Relaxed structures from a DFT study of an adlayer of CH3O on Cu(111)

They can include metastable forms and reference structures, such as a clean host or a free molecule. Learned potentials proposed many of the starting structures, and made any amorphous part.

A slab (C10Cu64H30O10), relaxed in rev-vdW-DF2 with the first 32 atoms held:
114
Lattice="10.2041 0 0 -5.102 8.837 0 0 0 25" pbc="T T F"
Cu 1.276 0.736 6
Cu 3.826 0.736 6
Cu 6.378 0.736 6
Cu 8.929 0.736 6
Cu 0 2.946 6
Cu 2.551 2.946 6
Cu 5.102 2.946 6
Cu 7.653 2.946 6
Cu -1.276 5.155 6
Cu 1.275 5.155 6
Cu 3.826 5.155 6
Cu 6.378 5.155 6
Cu -2.551 7.364 6
Cu 0 7.364 6
Cu 2.551 7.364 6
Cu 5.102 7.364 6
Cu 0 0 8.083
Cu 2.551 0 8.083
Cu 5.102 0 8.083
Cu 7.653 0 8.083
Cu -1.276 2.209 8.083
Cu 1.275 2.209 8.083
Cu 3.826 2.209 8.083
Cu 6.378 2.209 8.083
Cu -2.551 4.418 8.083
Cu 0 4.418 8.083
Cu 2.551 4.418 8.083
Cu 5.102 4.418 8.083
Cu -3.827 6.628 8.083
Cu -1.276 6.628 8.083
Cu 1.276 6.628 8.083
Cu 3.826 6.628 8.083
Cu 2.536 1.461 10.133
Cu 5.11 1.453 10.139
Cu 1.279 3.667 10.13
Cu 6.386 3.677 10.126
Cu -0.003 5.889 10.149
Cu 5.09 5.899 10.126
Cu -1.302 8.085 10.148
Cu 3.801 8.118 10.143
Cu 0.006 1.485 10.181
Cu 7.618 1.482 10.186
Cu -1.254 3.683 10.201
Cu 3.818 3.739 10.187
Cu -2.531 5.893 10.191
Cu 2.582 5.933 10.174
Cu -3.824 8.097 10.202
Cu 1.264 8.106 10.222
Cu 3.77 0.695 12.12
Cu 5.114 2.966 12.12
Cu 1.391 5.159 12.071
Cu 6.248 5.18 12.107
Cu 5.047 7.356 12.13
Cu 8.894 0.685 12.153
Cu 2.611 2.953 12.154
Cu 7.605 2.954 12.22
Cu -0.027 7.322 12.2
Cu 1.254 0.72 12.273
Cu 0.104 2.988 12.308
Cu -1.263 5.182 12.3
Cu -2.562 7.348 12.328
Cu 2.403 7.417 12.338
Cu 6.327 0.745 12.39
Cu 3.873 4.808 13.032
O 4.82 1.611 13.512
O 8.936 2.089 13.507
O 3.789 6.677 13.495
O 7.324 4.535 13.586
O 0.303 4.831 13.643
O 1.67 2.21 13.682
O -3.955 8.07 13.664
O -1.152 7.581 13.794
O 2.029 8.709 13.979
C 0.937 5.486 14.748
H 0.8 6.561 14.66
H 2.009 5.265 14.753
C 4.43 1.672 14.878
H 7.435 2.124 14.929
C 8.526 2.157 14.864
O 3.908 4.368 14.95
C 6.79 4.572 14.909
H -1.224 5.825 14.92
C 3.975 7.037 14.865
H 3.704 2.471 14.975
C 1.479 2.684 15.015
C -1.513 6.873 14.973
H 3.961 8.123 14.955
C -3.857 8.635 14.96
H 2.232 0.246 15.099
H 0.477 0.564 15.086
H 6.089 3.746 15.055
H 6.23 5.5 15.061
H -2.588 6.898 15.118
H 4.019 0.705 15.187
H 0.442 2.975 15.178
H 2.131 3.536 15.177
H 4.919 6.626 15.213
H 0.39 8.413 15.214
H -1.329 3.1 15.305
C 1.465 8.586 15.263
H 8.935 1.316 15.444
H 5.29 1.926 15.512
H 3.179 6.604 15.47
H -2.607 4.521 15.657
H 0.501 5.143 15.704
H -4.004 7.88 15.749
H 1.751 1.923 15.759
H 1.912 7.762 15.837
H 6.743 0.658 15.861
H -1.034 7.334 15.859
C 3.984 4.449 16.325
H 4.836 5.07 16.685
H 4.116 3.447 16.797
H 3.065 4.883 16.784

A slab (C10Cu64H30O10), relaxed in rev-vdW-DF2 with the first 32 atoms held:
114
Lattice="10.2041 0 0 -5.102 8.837 0 0 0 25" pbc="T T F"
Cu 1.276 0.736 6
Cu 3.826 0.736 6
Cu 6.378 0.736 6
Cu 8.929 0.736 6
Cu 0 2.946 6
Cu 2.551 2.946 6
Cu 5.102 2.946 6
Cu 7.653 2.946 6
Cu -1.276 5.155 6
Cu 1.275 5.155 6
Cu 3.826 5.155 6
Cu 6.378 5.155 6
Cu -2.551 7.364 6
Cu 0 7.364 6
Cu 2.551 7.364 6
Cu 5.102 7.364 6
Cu 0 0 8.083
Cu 2.551 0 8.083
Cu 5.102 0 8.083
Cu 7.653 0 8.083
Cu -1.276 2.209 8.083
Cu 1.275 2.209 8.083
Cu 3.826 2.209 8.083
Cu 6.378 2.209 8.083
Cu -2.551 4.418 8.083
Cu 0 4.418 8.083
Cu 2.551 4.418 8.083
Cu 5.102 4.418 8.083
Cu -3.827 6.628 8.083
Cu -1.276 6.628 8.083
Cu 1.276 6.628 8.083
Cu 3.826 6.628 8.083
Cu -0.031 1.477 10.126
Cu -1.251 3.706 10.145
Cu -0.002 5.905 10.146
Cu 2.55 5.866 10.116
Cu 3.839 8.073 10.133
Cu 2.529 1.472 10.205
Cu 5.084 1.484 10.237
Cu 7.636 1.467 10.166
Cu 1.259 3.658 10.157
Cu 3.851 3.658 10.169
Cu 6.396 3.657 10.197
Cu -2.519 5.896 10.188
Cu 5.125 5.896 10.153
Cu -3.84 8.123 10.185
Cu -1.289 8.141 10.183
Cu 1.266 8.129 10.155
Cu 3.758 5.179 12.142
Cu 2.5 7.308 12.122
Cu 8.841 0.617 12.163
Cu 1.118 0.922 12.244
Cu 2.45 3.038 12.188
Cu 7.911 2.98 12.199
Cu 1.281 5.162 12.152
Cu 6.489 5.157 12.178
Cu -0.01 7.294 12.18
Cu -2.545 7.364 12.207
Cu 6.351 0.702 12.295
Cu 5.121 2.986 12.345
Cu -1.171 5.149 12.262
Cu 5.15 7.322 12.258
Cu 3.707 0.759 12.35
O -0.443 2.143 13.046
O 6.649 2.256 13.574
O 5.06 4.833 13.564
O 3.568 7.925 13.639
O -3.658 8.251 13.638
O 3.355 2.262 13.71
O -0.109 8.548 13.656
O -1.005 5.046 14.232
H 7.147 5.286 14.394
C -0.558 2.122 14.476
H 9.246 1.166 14.832
H -1.212 2.931 14.807
H 0.43 2.29 14.925
C 4.67 4.945 14.935
C -2.134 5.607 14.9
H -2.091 6.696 14.862
C 2.906 7.924 14.904
C 2.872 2.11 15.045
C 6.537 2.431 14.986
H 2.34 6.993 15.049
C -4.012 8.052 15.009
H 2.217 8.772 14.96
H 2.167 1.276 15.106
H 4.024 5.814 15.078
C -0.254 8.317 15.051
H 4.102 4.063 15.235
H 5.734 7.069 15.154
H 5.489 2.344 15.291
H 6.911 3.418 15.282
H 0.087 7.298 15.319
H -1.304 8.425 15.348
H -4.724 8.818 15.33
H 2.383 3.031 15.395
H 7.134 1.684 15.531
Cu 0.423 4.933 15.455
H 5.438 0.201 15.633
H 5.553 5.032 15.589
H 3.707 1.893 15.733
H 3.64 8.01 15.725
H -3.132 8.12 15.668
H -2.154 5.269 15.951
O 2.016 5.127 16.283
O -0.598 4.2 16.882
H -0.031 2.197 17.151
H 1.81 6.935 17.34
C 2.072 5.864 17.475
C -0.088 3.176 17.676
H 3.103 5.814 17.876
H 0.915 3.396 18.095
H 1.396 5.456 18.252
H -0.772 3.04 18.539

A slab (C10Cu64H30O10), relaxed in rev-vdW-DF2 with the first 32 atoms held:
114
Lattice="10.2041 0 0 -5.102 8.837 0 0 0 25" pbc="T T F"
Cu 1.276 0.736 6
Cu 3.826 0.736 6
Cu 6.378 0.736 6
Cu 8.929 0.736 6
Cu 0 2.946 6
Cu 2.551 2.946 6
Cu 5.102 2.946 6
Cu 7.653 2.946 6
Cu -1.276 5.155 6
Cu 1.275 5.155 6
Cu 3.826 5.155 6
Cu 6.378 5.155 6
Cu -2.551 7.364 6
Cu 0 7.364 6
Cu 2.551 7.364 6
Cu 5.102 7.364 6
Cu 0 0 8.083
Cu 2.551 0 8.083
Cu 5.102 0 8.083
Cu 7.653 0 8.083
Cu -1.276 2.209 8.083
Cu 1.275 2.209 8.083
Cu 3.826 2.209 8.083
Cu 6.378 2.209 8.083
Cu -2.551 4.418 8.083
Cu 0 4.418 8.083
Cu 2.551 4.418 8.083
Cu 5.102 4.418 8.083
Cu -3.827 6.628 8.083
Cu -1.276 6.628 8.083
Cu 1.276 6.628 8.083
Cu 3.826 6.628 8.083
Cu 5.112 1.449 10.137
Cu 2.538 1.457 10.133
Cu 1.281 3.662 10.129
Cu 6.389 3.673 10.126
Cu -0.001 5.885 10.149
Cu 5.093 5.895 10.126
Cu -1.3 8.081 10.146
Cu 3.804 8.113 10.142
Cu 0.008 1.481 10.181
Cu 7.62 1.478 10.186
Cu -1.252 3.678 10.201
Cu 3.82 3.736 10.189
Cu -2.53 5.889 10.192
Cu 2.583 5.929 10.173
Cu -3.822 8.094 10.201
Cu 1.267 8.102 10.223
Cu 3.773 0.688 12.119
Cu 5.119 2.957 12.12
Cu 1.395 5.151 12.07
Cu 6.252 5.172 12.109
Cu 5.051 7.349 12.128
Cu 8.897 0.676 12.15
Cu 2.614 2.946 12.154
Cu 7.61 2.944 12.222
Cu -0.024 7.314 12.199
Cu 1.258 0.713 12.274
Cu 0.108 2.979 12.309
Cu -1.26 5.174 12.3
Cu -2.559 7.341 12.325
Cu 2.407 7.407 12.341
Cu 6.333 0.735 12.392
Cu 3.878 4.797 13.032
O 4.827 1.598 13.511
O 8.944 2.074 13.509
O 3.796 6.666 13.494
O 7.327 4.519 13.586
O 0.307 4.813 13.64
O 1.683 2.196 13.683
O -3.949 8.062 13.663
O -1.149 7.563 13.794
O 2.031 8.691 13.981
C 0.94 5.468 14.746
H 0.798 6.543 14.659
H 2.013 5.251 14.751
C 4.443 1.656 14.879
H 7.447 2.094 14.937
C 8.538 2.131 14.867
O 3.918 4.355 14.95
C 6.799 4.543 14.911
H -1.217 5.805 14.918
C 3.988 7.023 14.863
H 3.72 2.457 14.981
C 1.492 2.67 15.016
C -1.515 6.851 14.968
H 3.972 8.109 14.955
C -3.844 8.622 14.96
H 2.246 0.231 15.096
H 0.492 0.552 15.091
H 6.103 3.712 15.055
H 6.233 5.466 15.072
H -2.592 6.867 15.103
H 4.03 0.689 15.185
H 0.455 2.96 15.178
H 2.143 3.523 15.176
H 4.936 6.615 15.205
H 0.394 8.388 15.219
H -1.317 3.07 15.315
C 1.47 8.559 15.266
H 8.95 1.286 15.44
H 5.306 1.903 15.509
H 3.197 6.587 15.471
H 7.609 4.493 15.655
H 0.505 5.123 15.701
H -3.99 7.866 15.748
H 1.765 1.91 15.76
H 1.918 7.731 15.833
H 6.752 0.628 15.869
H -1.048 7.315 15.859
C 3.995 4.435 16.325
H 4.829 5.08 16.684
H 4.155 3.437 16.796
H 3.064 4.844 16.785

A slab (C10Cu64H30O10), relaxed in rev-vdW-DF2 with the first 32 atoms held:
114
Lattice="10.2041 0 0 -5.102 8.837 0 0 0 25" pbc="T T F"
Cu 1.276 0.736 6
Cu 3.826 0.736 6
Cu 6.378 0.736 6
Cu 8.929 0.736 6
Cu 0 2.946 6
Cu 2.551 2.946 6
Cu 5.102 2.946 6
Cu 7.653 2.946 6
Cu -1.276 5.155 6
Cu 1.275 5.155 6
Cu 3.826 5.155 6
Cu 6.378 5.155 6
Cu -2.551 7.364 6
Cu 0 7.364 6
Cu 2.551 7.364 6
Cu 5.102 7.364 6
Cu 0 0 8.083
Cu 2.551 0 8.083
Cu 5.102 0 8.083
Cu 7.653 0 8.083
Cu -1.276 2.209 8.083
Cu 1.275 2.209 8.083
Cu 3.826 2.209 8.083
Cu 6.378 2.209 8.083
Cu -2.551 4.418 8.083
Cu 0 4.418 8.083
Cu 2.551 4.418 8.083
Cu 5.102 4.418 8.083
Cu -3.827 6.628 8.083
Cu -1.276 6.628 8.083
Cu 1.276 6.628 8.083
Cu 3.826 6.628 8.083
Cu 5.097 1.476 10.146
Cu 7.641 1.489 10.137
Cu 1.271 3.679 10.148
Cu -0.03 5.91 10.136
Cu 2.563 5.914 10.117
Cu 5.12 5.875 10.119
Cu 3.814 8.083 10.146
Cu 0.009 1.496 10.176
Cu 2.538 1.458 10.16
Cu 6.364 3.647 10.195
Cu -1.272 3.701 10.225
Cu 3.838 3.651 10.171
Cu -2.543 5.894 10.195
Cu -3.846 8.112 10.201
Cu -1.299 8.11 10.166
Cu 1.311 8.082 10.211
Cu 8.889 0.651 12.1
Cu 3.82 5.063 12.115
Cu 1.327 5.263 12.051
Cu 6.403 0.742 12.168
Cu 3.826 0.782 12.174
Cu 7.591 2.912 12.249
Cu 2.575 2.999 12.184
Cu 6.281 5.128 12.173
Cu 5.037 7.331 12.158
Cu 0.043 7.423 12.189
Cu 1.255 0.767 12.303
Cu 0.067 2.974 12.304
Cu -1.22 5.227 12.333
Cu -2.579 7.386 12.253
Cu 2.376 7.524 12.975
Cu 5.003 3.16 13.106
O 3.872 6.385 13.51
O 5.159 1.26 13.581
O 8.976 1.937 13.554
O 7.5 4.469 13.561
O -3.939 8.044 13.623
O 2.263 1.816 13.694
O 0.624 4.474 13.662
O -1.098 6.92 13.688
H 2.492 4.331 14.622
C 1.518 4.832 14.727
H 1.688 5.911 14.703
O 1.922 8.083 14.779
C 8.913 1.449 14.896
O 4.446 3.727 14.879
C 7.459 4.12 14.945
H 5.265 5.894 14.938
C 4.302 6.4 14.868
C -3.412 7.87 14.925
H 9.526 0.542 14.992
C 4.943 0.941 14.961
C 1.762 2.066 15.002
H 0.85 2.662 14.954
C -0.753 6.558 15.026
H -2.483 8.438 15.03
H 7.878 1.189 15.132
H 6.834 3.235 15.099
H -0.789 5.476 15.148
H -3.204 6.812 15.1
H -0.237 8.702 15.064
H 0.257 6.907 15.231
H 4.368 7.438 15.194
H 4.038 1.446 15.298
H -1.727 3.91 15.291
H 1.534 1.138 15.524
H 7.046 4.945 15.542
H 3.587 5.867 15.495
H 5.798 1.289 15.552
H -0.914 2.203 15.602
H 2.518 2.614 15.574
H 1.072 4.565 15.702
H -4.13 8.203 15.692
H -1.43 7.014 15.761
C 2.094 7.921 16.147
C 4.683 3.738 16.24
H 2.073 6.865 16.491
H 3.044 8.354 16.529
H 5.304 2.896 16.614
H 5.184 4.668 16.597
H 1.276 8.436 16.702
H 3.721 3.679 16.802

A slab (C11Cu64H33O11), relaxed in rev-vdW-DF2 with the first 32 atoms held:
119
Lattice="10.2041 0 0 -5.102 8.837 0 0 0 25" pbc="T T F"
Cu 1.276 0.736 6
Cu 3.826 0.736 6
Cu 6.378 0.736 6
Cu 8.929 0.736 6
Cu 0 2.946 6
Cu 2.551 2.946 6
Cu 5.102 2.946 6
Cu 7.653 2.946 6
Cu -1.276 5.155 6
Cu 1.275 5.155 6
Cu 3.826 5.155 6
Cu 6.378 5.155 6
Cu -2.551 7.364 6
Cu 0 7.364 6
Cu 2.551 7.364 6
Cu 5.102 7.364 6
Cu 0 0 8.083
Cu 2.551 0 8.083
Cu 5.102 0 8.083
Cu 7.653 0 8.083
Cu -1.276 2.209 8.083
Cu 1.275 2.209 8.083
Cu 3.826 2.209 8.083
Cu 6.378 2.209 8.083
Cu -2.551 4.418 8.083
Cu 0 4.418 8.083
Cu 2.551 4.418 8.083
Cu 5.102 4.418 8.083
Cu -3.827 6.628 8.083
Cu -1.276 6.628 8.083
Cu 1.276 6.628 8.083
Cu 3.826 6.628 8.083
Cu 2.563 1.496 10.116
Cu -1.307 3.671 10.125
Cu -3.808 8.115 10.104
Cu -1.255 8.105 10.119
Cu -0.034 1.459 10.177
Cu 5.119 1.492 10.169
Cu 7.669 1.461 10.204
Cu 1.259 3.708 10.159
Cu 3.831 3.708 10.153
Cu 6.369 3.709 10.202
Cu -2.584 5.878 10.178
Cu 0.008 5.868 10.171
Cu 2.522 5.886 10.24
Cu 5.114 5.877 10.164
Cu 1.286 8.101 10.159
Cu 3.811 8.126 10.166
Cu 1.24 0.722 12.127
Cu -0.062 3.001 12.132
Cu 2.55 3.006 12.127
Cu -1.292 5.08 12.145
Cu -2.581 7.344 12.138
Cu 0.025 7.337 12.142
Cu 5.203 7.431 12.08
Cu 6.408 0.719 12.225
Cu 3.871 0.774 12.16
Cu 7.567 2.916 12.215
Cu 5.086 3.011 12.231
Cu 3.872 5.179 12.226
Cu 2.574 7.419 12.229
Cu 8.992 0.737 12.765
Cu 1.351 5.217 12.788
Cu 6.388 5.233 12.788
O 1.218 2.266 13.377
O -1.274 6.548 13.42
O 4.033 6.77 13.423
O 2.58 0.033 13.497
O -1.338 3.625 13.535
O 6.263 2.168 13.638
O 3.764 3.681 13.582
O 1.218 8.085 13.577
H 0.844 0.091 14.622
H -3.386 7.377 14.636
O 9.161 0.736 14.702
O 1.595 5.383 14.736
O 6.463 5.402 14.718
C -3.267 8.465 14.657
C 1.47 2.393 14.767
C 4 6.747 14.845
C -1.042 6.823 14.793
C 4.095 3.468 14.946
C -1.038 3.912 14.896
H -0.094 4.446 14.933
H -1.035 7.901 14.946
C 1.242 8.481 14.941
H 2.378 1.848 15.02
C 6.743 2.447 14.955
H 1.6 3.451 14.958
H -0.073 6.403 15.03
H 7.256 0.206 15.104
H 7.719 1.983 15.058
H 4.197 2.392 15.144
H 6.817 3.525 15.063
H 5.036 3.968 15.142
H 5.473 0.274 15.165
H 3.989 5.714 15.174
H 3.095 7.242 15.179
H 4.876 7.258 15.234
H 0.632 1.986 15.324
H -1.833 4.529 15.302
H -1.825 6.378 15.401
H -0.964 2.983 15.459
H 3.319 3.876 15.598
H 1.223 7.606 15.594
H -2.743 8.768 15.577
H 6.061 2.047 15.717
C 9.246 0.599 16.088
C 1.561 5.338 16.13
C 6.381 5.533 16.105
H 0.041 0.243 16.419
H -3.651 6.578 16.441
H 1.506 4.307 16.548
H 5.398 5.239 16.528
H 3.413 8.718 16.514
H 9.069 1.56 16.62
H 7.136 4.909 16.634
H 2.461 5.807 16.577
H 0.685 5.865 16.573

A slab (C11Cu64H33O11), relaxed in rev-vdW-DF2 with the first 32 atoms held:
119
Lattice="10.2041 0 0 -5.102 8.837 0 0 0 25" pbc="T T F"
Cu 1.276 0.736 6
Cu 3.826 0.736 6
Cu 6.378 0.736 6
Cu 8.929 0.736 6
Cu 0 2.946 6
Cu 2.551 2.946 6
Cu 5.102 2.946 6
Cu 7.653 2.946 6
Cu -1.276 5.155 6
Cu 1.275 5.155 6
Cu 3.826 5.155 6
Cu 6.378 5.155 6
Cu -2.551 7.364 6
Cu 0 7.364 6
Cu 2.551 7.364 6
Cu 5.102 7.364 6
Cu 0 0 8.083
Cu 2.551 0 8.083
Cu 5.102 0 8.083
Cu 7.653 0 8.083
Cu -1.276 2.209 8.083
Cu 1.275 2.209 8.083
Cu 3.826 2.209 8.083
Cu 6.378 2.209 8.083
Cu -2.551 4.418 8.083
Cu 0 4.418 8.083
Cu 2.551 4.418 8.083
Cu 5.102 4.418 8.083
Cu -3.827 6.628 8.083
Cu -1.276 6.628 8.083
Cu 1.276 6.628 8.083
Cu 3.826 6.628 8.083
Cu -1.283 3.686 10.101
Cu 3.828 3.681 10.101
Cu -3.825 8.099 10.101
Cu 1.276 8.1 10.14
Cu -0.028 1.46 10.164
Cu 2.578 1.457 10.167
Cu 5.088 1.453 10.179
Cu 7.663 1.454 10.179
Cu 1.272 3.712 10.164
Cu 6.374 3.707 10.201
Cu -2.574 5.881 10.201
Cu 0.021 5.891 10.179
Cu 2.524 5.893 10.184
Cu 5.118 5.882 10.186
Cu -1.265 8.122 10.179
Cu 3.811 8.123 10.185
Cu 1.272 0.823 12.137
Cu 0.067 2.906 12.138
Cu 2.474 2.905 12.137
Cu 5.01 2.945 12.14
Cu 7.739 2.953 12.139
Cu -1.24 5.075 12.138
Cu 3.799 5.079 12.131
Cu -2.597 7.443 12.14
Cu 5.153 7.424 12.132
Cu 6.379 0.681 12.191
Cu 0.048 7.39 12.192
Cu 2.501 7.393 12.208
Cu 6.381 5.152 12.571
Cu 3.763 0.772 12.761
Cu 8.995 0.772 12.768
Cu 1.277 5.078 12.767
O 6.378 2.257 13.319
O -1.317 6.602 13.319
O 3.871 6.601 13.322
O -1.104 3.582 13.502
O 3.649 3.587 13.489
O -3.833 8.3 13.489
O 1.277 8.099 13.668
O 6.397 5.141 14.472
O 3.762 0.771 14.684
O 9.025 0.77 14.69
C 6.393 2.134 14.735
O 1.293 5.051 14.69
C -1.205 6.648 14.735
C 3.795 6.644 14.739
C -0.971 3.504 14.914
C 3.548 3.503 14.904
C -3.813 8.428 14.904
H 5.505 1.571 15.005
H 7.294 1.581 14.986
H -0.276 6.144 14.987
H 2.872 6.143 15.015
H -1.163 7.699 15.007
H 3.766 7.694 15.016
H -2.074 6.146 15.149
H 4.673 6.137 15.127
C 1.294 8.087 15.097
H 1.287 0.65 15.166
H -0.051 2.973 15.158
H 2.63 2.977 15.165
H 6.393 3.137 15.152
H 4.405 2.97 15.295
H 8.381 2.98 15.33
H -0.943 4.503 15.332
H 3.537 4.5 15.328
H 5.522 7.94 15.327
H -2.922 7.952 15.296
H 1.298 7.061 15.45
H 0.412 8.596 15.475
H 2.185 8.597 15.451
C 6.394 5.143 15.87
C 3.616 0.856 16.066
C 9.164 0.856 16.073
C 1.289 4.889 16.073
H 5.507 4.631 16.297
H 7.28 4.631 16.298
H 6.394 6.168 16.297
H -0.126 1.393 16.393
H 2.697 1.387 16.382
H 1.28 3.828 16.393
H 4.461 1.391 16.555
H 8.312 1.383 16.558
H 2.176 5.35 16.561
H 0.406 5.363 16.558
H -1.527 8.694 16.555
H 4.106 8.693 16.562

A slab (C11Cu64H33O11), relaxed in rev-vdW-DF2 with the first 32 atoms held:
119
Lattice="10.2041 0 0 -5.102 8.837 0 0 0 25" pbc="T T F"
Cu 1.276 0.736 6
Cu 3.826 0.736 6
Cu 6.378 0.736 6
Cu 8.929 0.736 6
Cu 0 2.946 6
Cu 2.551 2.946 6
Cu 5.102 2.946 6
Cu 7.653 2.946 6
Cu -1.276 5.155 6
Cu 1.275 5.155 6
Cu 3.826 5.155 6
Cu 6.378 5.155 6
Cu -2.551 7.364 6
Cu 0 7.364 6
Cu 2.551 7.364 6
Cu 5.102 7.364 6
Cu 0 0 8.083
Cu 2.551 0 8.083
Cu 5.102 0 8.083
Cu 7.653 0 8.083
Cu -1.276 2.209 8.083
Cu 1.275 2.209 8.083
Cu 3.826 2.209 8.083
Cu 6.378 2.209 8.083
Cu -2.551 4.418 8.083
Cu 0 4.418 8.083
Cu 2.551 4.418 8.083
Cu 5.102 4.418 8.083
Cu -3.827 6.628 8.083
Cu -1.276 6.628 8.083
Cu 1.276 6.628 8.083
Cu 3.826 6.628 8.083
Cu -0.001 1.491 10.149
Cu 2.543 1.505 10.149
Cu 5.104 1.471 10.089
Cu 3.795 3.673 10.149
Cu 6.407 3.672 10.146
Cu -2.535 5.882 10.146
Cu 2.535 5.883 10.149
Cu -1.253 8.08 10.146
Cu 7.661 1.504 10.153
Cu -1.29 3.676 10.23
Cu 1.288 3.675 10.223
Cu -0.003 5.907 10.23
Cu 5.101 5.915 10.172
Cu -3.848 8.089 10.172
Cu 1.253 8.078 10.153
Cu 3.845 8.09 10.168
Cu 1.304 0.759 12.131
Cu 3.913 0.782 12.099
Cu 6.3 0.78 12.11
Cu 8.906 0.752 12.133
Cu 5.106 2.847 12.098
Cu 3.82 5.118 12.131
Cu 6.388 5.121 12.127
Cu -2.517 7.371 12.128
Cu 2.525 7.376 12.133
Cu 0.001 2.982 12.255
Cu -1.243 5.136 12.268
Cu 1.245 5.136 12.255
Cu 5.106 7.361 12.597
Cu 2.624 2.902 12.723
Cu 7.583 2.899 12.739
Cu 0.005 7.447 12.739
O 2.695 0.074 13.382
O 7.522 0.076 13.399
O 0.002 1.417 13.427
O 5.109 4.256 13.381
O -2.604 5.921 13.434
O 2.601 5.918 13.427
O 0.002 4.418 13.712
O 5.105 7.36 14.498
O 2.644 2.89 14.648
O 7.565 2.892 14.662
O 0.001 7.464 14.662
C 2.796 0.136 14.799
C 7.405 0.141 14.814
C 0 1.55 14.836
C 5.106 4.137 14.798
C -2.476 5.846 14.842
C 2.481 5.849 14.836
H 3.714 0.658 15.059
H 6.488 0.671 15.064
H -0.893 2.111 15.099
H 0.89 2.113 15.102
H 5.112 3.08 15.058
C 0.003 4.414 15.143
H -2.434 4.792 15.1
H 2.439 4.796 15.098
H -1.541 6.337 15.1
H 1.548 6.341 15.098
H 1.942 0.666 15.196
H 8.259 0.664 15.222
H 4.22 4.612 15.196
H 5.982 4.625 15.203
H -2.291 7.97 15.203
H 2.275 7.976 15.22
H 0 0.557 15.276
H -3.33 6.34 15.295
H 3.34 6.345 15.28
H -0.884 3.901 15.507
H 0.891 3.901 15.503
H 0.003 5.438 15.509
C 5.106 7.36 15.89
C 2.885 2.752 16.013
C 7.328 2.76 16.028
C -0.002 7.735 16.028
H 3.822 2.211 16.253
H 6.395 2.216 16.273
H 5.105 6.335 16.322
H -4.212 7.873 16.322
H 4.218 7.872 16.322
H 0.003 8.815 16.273
H 2.074 2.197 16.536
H 2.96 3.732 16.535
H 7.251 3.742 16.545
H -0.892 7.311 16.545
H 8.144 2.212 16.551
H 0.88 7.302 16.55

A slab (C11Cu64H33O11), relaxed in rev-vdW-DF2 with the first 32 atoms held:
119
Lattice="10.2041 0 0 -5.102 8.837 0 0 0 25" pbc="T T F"
Cu 1.276 0.736 6
Cu 3.826 0.736 6
Cu 6.378 0.736 6
Cu 8.929 0.736 6
Cu 0 2.946 6
Cu 2.551 2.946 6
Cu 5.102 2.946 6
Cu 7.653 2.946 6
Cu -1.276 5.155 6
Cu 1.275 5.155 6
Cu 3.826 5.155 6
Cu 6.378 5.155 6
Cu -2.551 7.364 6
Cu 0 7.364 6
Cu 2.551 7.364 6
Cu 5.102 7.364 6
Cu 0 0 8.083
Cu 2.551 0 8.083
Cu 5.102 0 8.083
Cu 7.653 0 8.083
Cu -1.276 2.209 8.083
Cu 1.275 2.209 8.083
Cu 3.826 2.209 8.083
Cu 6.378 2.209 8.083
Cu -2.551 4.418 8.083
Cu 0 4.418 8.083
Cu 2.551 4.418 8.083
Cu 5.102 4.418 8.083
Cu -3.827 6.628 8.083
Cu -1.276 6.628 8.083
Cu 1.276 6.628 8.083
Cu 3.826 6.628 8.083
Cu 2.559 1.475 10.117
Cu 7.664 1.491 10.134
Cu -0.033 5.87 10.145
Cu 2.537 5.854 10.112
Cu 5.128 5.889 10.133
Cu 1.238 8.105 10.109
Cu 3.847 8.111 10.107
Cu 0.011 1.503 10.173
Cu 5.102 1.508 10.161
Cu -1.263 3.674 10.243
Cu 1.248 3.664 10.179
Cu 3.858 3.665 10.151
Cu -3.794 8.094 10.168
Cu -1.306 8.088 10.18
Cu 6.366 3.676 10.273
Cu -2.551 5.907 10.254
Cu 2.539 7.352 12.026
Cu 1.335 0.761 12.147
Cu 3.822 0.764 12.144
Cu 6.413 0.786 12.116
Cu 8.93 0.756 12.146
Cu 2.582 2.925 12.131
Cu 3.904 5.152 12.113
Cu 5.129 7.341 12.142
Cu 1.162 5.157 12.173
Cu -0.047 7.266 12.162
Cu 7.707 2.856 12.271
Cu -1.288 5.137 12.312
Cu 6.337 5.233 12.283
Cu 5.117 2.941 12.848
Cu 0.056 2.914 12.893
Cu -2.539 7.411 12.884
O 2.547 4.484 13.318
O 0.054 8.789 13.331
O -5.093 8.832 13.395
O 2.589 1.5 13.51
O 7.554 4.342 13.532
O 7.673 1.266 13.649
O 0.046 5.91 13.732
O 4.951 5.992 13.656
C 2.661 4.705 14.712
C 0.335 8.74 14.718
O 0.211 2.888 14.817
O 5.039 2.88 14.791
O -2.472 7.536 14.809
C 4.808 8.642 14.766
C 2.58 1.464 14.927
C -2.357 4.511 14.921
H 2.706 5.783 14.9
H 3.859 8.093 14.862
H 1.296 8.234 14.87
C 7.699 1.6 15.032
H 3.577 4.224 15.033
C 5.251 5.832 15.039
H 5.488 0.926 15.07
H -1.405 4.024 15.104
H -2.297 5.579 15.101
H -0.376 0.78 15.231
H 6.833 2.219 15.242
H 8.61 2.151 15.233
H 1.793 4.263 15.187
H 5.349 4.771 15.241
C 0.126 5.933 15.157
H 6.186 6.339 15.248
H -4.588 8.076 15.212
H -0.47 8.194 15.197
H 1.689 0.944 15.268
H 3.463 0.941 15.28
H 2.579 2.477 15.318
H 7.06 4.06 15.523
H 0.146 4.918 15.538
H 1.027 6.452 15.497
H -0.739 6.445 15.565
H 7.668 0.7 15.661
H 4.458 6.255 15.672
C 0.251 2.814 16.209
C 4.94 2.829 16.184
C -2.517 7.615 16.2
H 0.315 1.775 16.595
H 4.887 1.793 16.58
H 1.129 3.342 16.642
H 4.037 3.344 16.576
H -1.632 8.132 16.63
H -3.396 8.174 16.585
H -0.645 3.264 16.695
H 5.805 3.307 16.696
H -2.556 6.616 16.692
